Relaxed structures: Fm-3m TiN(100) on Pmmn Cu3Al(021)

10 cells of TiN(100) on 2 of Cu3Al(021), with [001] along [100]; the film is strained by −1.4% and −2.3% in the plane and +0.8% along its normal. The learned potential PET-MAD placed the film on the substrate, for up to three pairs of terminations. DFT then relaxed up to 6 Å on each side of the interface, with the rest of the substrate held and the rest of the film rigid, and the same atoms of each slab alone.

The interface (24 Al, 72 Cu, 60 N and 60 Ti atoms), relaxed in r2SCAN+rVV10:
216
Lattice="4.1751 0 0 0 20.679 0 0 0 38.4" pbc="T T F"
Al 4.172 8.54 6.913
Al 4.172 18.88 6.913
Cu 4.172 0.77 6.991
Cu 4.171 3.38 6.957
Cu 4.174 5.961 6.968
Cu 4.172 11.11 6.991
Cu 4.171 13.719 6.957
Cu 4.174 16.3 6.968
Al 2.085 2.066 7.446
Al 2.085 12.405 7.446
Cu 2.086 7.238 7.535
Cu 2.086 9.826 7.537
Cu 2.086 17.578 7.535
Cu 2.086 20.165 7.537
Cu 2.086 4.665 7.551
Cu 2.086 15.005 7.551
Cu 4.175 2.072 9.111
Al 4.175 4.668 9.076
Cu 4.175 7.252 9.117
Cu 0 9.828 9.108
Cu 4.175 12.411 9.111
Al 4.175 15.007 9.076
Cu 4.175 17.592 9.117
Cu 0 20.168 9.108
Cu 2.087 0.798 9.768
Cu 2.087 3.353 9.762
Cu 2.088 5.961 9.781
Al 2.088 8.536 9.771
Cu 2.087 11.137 9.768
Cu 2.087 13.693 9.762
Cu 2.088 16.301 9.781
Al 2.088 18.876 9.771
Al 0 0.792 11.28
Cu 4.174 3.371 11.27
Cu 0 5.952 11.271
Cu 0.001 8.538 11.287
Al 0 11.132 11.28
Cu 4.174 13.711 11.27
Cu 0 16.292 11.271
Cu 0.001 18.877 11.287
Cu 2.088 2.098 11.968
Al 2.088 4.684 11.973
Cu 2.088 7.272 11.976
Cu 2.088 9.842 11.979
Cu 2.088 12.438 11.968
Al 2.088 15.023 11.973
Cu 2.088 17.612 11.976
Cu 2.088 20.182 11.979
Cu 0 2.045 13.467
Cu 0 4.616 13.47
Al 0 7.204 13.473
Cu 0 9.79 13.478
Cu 0 12.385 13.467
Cu 0 14.955 13.47
Al 0 17.544 13.473
Cu 0 20.129 13.478
Cu 2.088 18.852 14.118
Al 2.088 0.775 14.158
Cu 2.088 3.387 14.197
Cu 2.088 5.901 14.193
Cu 2.088 8.515 14.183
Al 2.088 11.132 14.17
Cu 2.088 13.677 14.193
Cu 2.088 16.267 14.19
Cu 0.001 18.869 15.635
Cu 0.001 0.746 15.719
Al 0.001 3.371 15.722
Cu 0.001 5.867 15.687
Cu 0.001 8.511 15.747
Cu 0.001 11.125 15.672
Al 0.001 13.65 15.723
Cu 0.001 16.276 15.734
Cu 2.088 2.08 16.316
Al 2.088 7.135 16.348
Cu 2.088 9.877 16.316
Cu 2.088 14.95 16.311
Al 2.088 17.641 16.347
Cu 2.088 20.103 16.264
Cu 2.088 4.633 16.538
Cu 2.088 12.363 16.549
Cu 0.002 2.021 17.909
Cu 0.002 7.127 17.909
Al 0.002 9.875 17.887
Cu 0.002 14.998 17.913
Al 0.002 20.092 17.941
Cu 0.002 17.608 17.963
Cu 0.001 4.604 18.168
Cu 0.002 12.421 18.156
Cu 2.09 0.672 18.258
Cu 2.089 8.515 18.273
Cu 2.089 16.336 18.305
Al 2.09 3.11 18.625
Al 2.089 13.899 18.594
Cu 2.089 6.049 18.759
Cu 2.089 10.983 18.783
Cu 2.089 18.856 18.774
Ti 2.091 0.267 20.84
Ti 0.003 2.352 20.765
N 2.091 2.379 20.783
Ti 0.003 6.488 20.775
N 2.091 6.464 20.842
Ti 2.091 8.539 20.846
Ti 0.003 14.724 20.767
N 2.091 14.698 20.788
Ti 0.003 18.862 20.837
N 2.091 18.872 20.849
N 0.003 0.271 20.908
N 0.003 8.543 20.912
Ti 0.003 10.608 20.856
N 2.091 10.616 20.874
N 0.003 16.798 20.915
Ti 2.091 16.808 20.854
N 0.003 4.426 20.968
Ti 2.091 4.445 20.96
Ti 2.091 12.636 20.979
N 0.003 12.658 20.978
N 2.091 0.273 22.936
N 0.003 2.34 22.934
N 0.003 6.476 22.944
N 2.091 8.537 22.948
N 0.003 14.739 22.943
N 2.091 16.805 22.945
N 0.003 18.877 22.938
Ti 0.003 0.272 22.993
Ti 2.091 2.339 22.952
Ti 0.003 4.415 23.024
N 2.091 4.409 23.001
Ti 2.091 6.484 23.012
Ti 0.003 8.532 23.013
N 0.003 10.601 22.966
Ti 2.091 10.59 23.024
Ti 0.003 12.672 23.038
N 2.091 12.67 23.012
Ti 2.091 14.74 22.961
Ti 0.003 16.802 23.004
Ti 2.091 18.878 22.991
N 0.003 0.268 25.14
Ti 2.091 0.266 25.088
Ti 0.003 2.332 25.099
N 2.091 2.334 25.131
Ti 2.091 4.403 25.105
Ti 0.003 6.475 25.112
N 2.091 6.471 25.148
Ti 2.091 8.536 25.107
Ti 0.003 10.599 25.111
Ti 2.091 12.674 25.113
Ti 0.003 14.748 25.105
N 2.091 14.745 25.136
N 0.003 16.811 25.144
Ti 2.091 16.813 25.092
Ti 0.003 18.879 25.091
N 2.091 18.879 25.137
N 0.003 4.402 25.157
N 0.003 8.537 25.153
N 2.091 10.605 25.154
N 0.003 12.676 25.164
N 2.091 0.267 27.244
N 0.004 2.334 27.244
N 2.091 4.402 27.244
N 0.004 6.47 27.244
N 2.091 8.538 27.244
N 0.004 10.606 27.244
N 2.091 12.674 27.244
N 0.004 14.742 27.244
N 2.091 16.81 27.244
N 0.004 18.878 27.244
Ti 0.003 0.268 27.278
Ti 2.091 2.336 27.278
Ti 0.003 4.404 27.278
Ti 2.091 6.471 27.278
Ti 0.003 8.539 27.278
Ti 2.091 10.607 27.278
Ti 0.003 12.675 27.278
Ti 2.091 14.743 27.278
Ti 0.003 16.811 27.278
Ti 2.091 18.879 27.278
N 0.002 0.265 29.388
Ti 2.088 0.265 29.366
Ti 0 2.333 29.366
N 2.09 2.333 29.388
N 0.002 4.401 29.388
Ti 2.088 4.401 29.366
Ti 0 6.469 29.366
N 2.09 6.468 29.388
N 0.002 8.536 29.388
Ti 2.088 8.537 29.366
Ti 0 10.604 29.366
N 2.09 10.604 29.388
N 0.002 12.672 29.388
Ti 2.088 12.672 29.366
Ti 0 14.74 29.366
N 2.09 14.74 29.388
N 0.002 16.808 29.388
Ti 2.088 16.808 29.366
Ti 0 18.876 29.366
N 2.09 18.876 29.388
Ti 0.003 0.265 31.387
Ti 2.09 2.333 31.387
Ti 0.003 4.4 31.387
Ti 2.09 6.468 31.387
Ti 0.003 8.536 31.387
Ti 2.09 10.604 31.387
Ti 0.003 12.672 31.387
Ti 2.09 14.74 31.387
Ti 0.003 16.808 31.387
Ti 2.09 18.876 31.387
N 2.091 0.267 31.591
N 0.003 2.334 31.591
N 2.091 4.402 31.591
N 0.003 6.47 31.591
N 2.091 8.538 31.591
N 0.003 10.606 31.591
N 2.091 12.674 31.591
N 0.003 14.742 31.591
N 2.091 16.81 31.591
N 0.003 18.878 31.591

The strained slab of Fm-3m TiN(100) alone (60 N and 60 Ti atoms), relaxed in r2SCAN+rVV10:
120
Lattice="4.1751 0 0 0 20.679 0 0 0 24" pbc="T T F"
N 0.008 0.276 6.631
N 2.096 2.344 6.631
N 0.008 4.412 6.631
N 2.096 6.48 6.631
N 0.008 8.548 6.631
N 2.096 10.616 6.631
N 0.008 12.684 6.631
N 2.096 14.752 6.631
N 0.008 16.82 6.631
N 2.096 18.887 6.631
Ti 2.096 0.276 6.812
Ti 0.008 2.344 6.813
Ti 2.096 4.412 6.813
Ti 0.008 6.48 6.813
Ti 2.096 8.548 6.812
Ti 0.008 10.616 6.813
Ti 2.096 12.684 6.813
Ti 0.008 14.752 6.812
Ti 2.096 16.82 6.813
Ti 0.008 18.887 6.813
N 2.096 0.277 8.796
N 0.008 2.344 8.796
N 2.096 4.412 8.796
N 0.008 6.48 8.796
N 2.096 8.548 8.796
N 0.008 10.616 8.796
N 2.096 12.684 8.796
N 0.008 14.752 8.796
N 2.096 16.82 8.796
N 0.008 18.888 8.796
Ti 0.008 0.277 8.853
Ti 2.096 2.344 8.853
Ti 0.008 4.412 8.853
Ti 2.096 6.48 8.853
Ti 0.008 8.548 8.853
Ti 2.096 10.616 8.853
Ti 0.008 12.684 8.853
Ti 2.096 14.752 8.853
Ti 0.008 16.82 8.853
Ti 2.096 18.888 8.853
Ti 2.096 0.277 10.906
Ti 0.008 2.344 10.906
Ti 2.096 4.412 10.906
Ti 0.008 6.48 10.906
Ti 2.096 8.548 10.906
Ti 0.008 10.616 10.906
Ti 2.096 12.684 10.906
Ti 0.008 14.752 10.906
Ti 2.096 16.82 10.906
Ti 0.008 18.888 10.906
N 0.008 0.277 10.969
N 2.096 2.345 10.969
N 0.008 4.412 10.969
N 2.096 6.48 10.969
N 0.008 8.548 10.969
N 2.096 10.616 10.969
N 0.008 12.684 10.969
N 2.096 14.752 10.969
N 0.008 16.82 10.969
N 2.096 18.888 10.969
Ti 0.008 0.277 13.084
N 2.097 0.276 13.051
N 0.009 2.344 13.051
Ti 2.096 2.345 13.084
Ti 0.008 4.413 13.084
N 2.097 4.412 13.051
N 0.009 6.48 13.051
Ti 2.096 6.481 13.084
Ti 0.008 8.549 13.084
N 2.097 8.547 13.051
N 0.009 10.615 13.051
Ti 2.096 10.617 13.084
Ti 0.008 12.684 13.084
N 2.097 12.683 13.051
N 0.009 14.751 13.051
Ti 2.096 14.752 13.084
Ti 0.008 16.82 13.084
N 2.097 16.819 13.051
N 0.009 18.887 13.051
Ti 2.096 18.888 13.084
N 0.007 0.274 15.195
Ti 2.093 0.274 15.172
Ti 0.005 2.342 15.172
N 2.095 2.342 15.195
N 0.007 4.41 15.195
Ti 2.093 4.41 15.172
Ti 0.005 6.478 15.172
N 2.095 6.478 15.195
N 0.007 8.546 15.195
Ti 2.093 8.546 15.172
Ti 0.005 10.614 15.172
N 2.095 10.614 15.195
N 0.007 12.681 15.195
Ti 2.093 12.682 15.172
Ti 0.005 14.749 15.172
N 2.095 14.749 15.195
N 0.007 16.817 15.195
Ti 2.093 16.817 15.172
Ti 0.005 18.885 15.172
N 2.095 18.885 15.195
Ti 0.008 0.274 17.193
Ti 2.095 2.342 17.193
Ti 0.008 4.41 17.193
Ti 2.095 6.478 17.193
Ti 0.008 8.546 17.193
Ti 2.095 10.613 17.193
Ti 0.008 12.681 17.193
Ti 2.095 14.749 17.193
Ti 0.008 16.817 17.193
Ti 2.095 18.885 17.193
N 2.096 0.276 17.398
N 0.008 2.344 17.398
N 2.096 4.412 17.398
N 0.008 6.48 17.398
N 2.096 8.547 17.398
N 0.008 10.615 17.398
N 2.096 12.683 17.398
N 0.008 14.751 17.398
N 2.096 16.819 17.398
N 0.008 18.887 17.398
